Relaxed point defects in RbLaSe2 (R-3m)

Each is one defect in a periodic cell, named by the atoms that it adds and removes. Nearby atoms may have rearranged, and its site needn't be the most stable one. Unless it was free, the lattice is the bulk crystal's, which may come from another functional.

One Rb vacancy (La12Rb11Se24, charge -1), relaxed in r2SCAN+rVV10:
47
Lattice="-8.8806 2.5636 -7.879 -2.2201 -8.9726 -7.879 -11.1007 1.2818 7.879" pbc="T T T"
La -11.087 -3.86 -11.838
Se -11.101 -6.411 -10.192
Se -6.644 -6.421 -10.199
Se -13.302 -2.548 -10.203
Se -8.88 -2.549 -10.201
Rb -17.874 -5.129 -7.882
Rb -13.325 -5.11 -7.884
Rb -8.867 -5.121 -7.887
Rb -11.035 -1.18 -7.888
Se -8.859 -7.682 -5.575
Se -15.557 -3.841 -5.567
Se -11.081 -3.834 -5.575
Se -6.658 -3.846 -5.565
Se -13.309 0.005 -5.57
Se -4.447 -7.681 -5.497
Se -19.963 -3.84 -5.503
Se -8.875 -0.012 -5.495
La -13.312 -2.57 -3.961
La -4.425 -2.557 -3.961
La -15.538 1.29 -3.958
La -6.664 1.294 -3.951
La -15.526 -6.417 -3.94
La -11.104 -6.413 -3.942
La -6.651 -6.412 -3.929
La -17.768 -2.571 -3.922
La -8.877 -2.558 -3.931
La -11.089 1.29 -3.948
Se -13.316 -5.114 -2.393
Se -2.223 -1.286 -2.391
Se -17.746 2.557 -2.394
Se -8.884 -5.131 -2.319
Se -15.531 -1.28 -2.327
Se -11.109 -1.291 -2.316
Se -6.636 -1.282 -2.322
Se -13.331 2.559 -2.314
Rb -15.485 -3.932 -0.005
Rb -11.155 -3.945 -0.002
Rb -6.654 -3.845 -0.007
Rb -13.324 -0.003 -0.003
Rb -8.866 -0.015 -0.006
Rb -4.317 0.002 -0.009
Rb -17.807 0.089 -0.006
Se -13.312 -2.574 2.31
Se -8.882 -2.581 2.313
Se -15.546 1.292 2.311
Se -11.09 1.285 2.302
La -11.099 -1.268 3.942
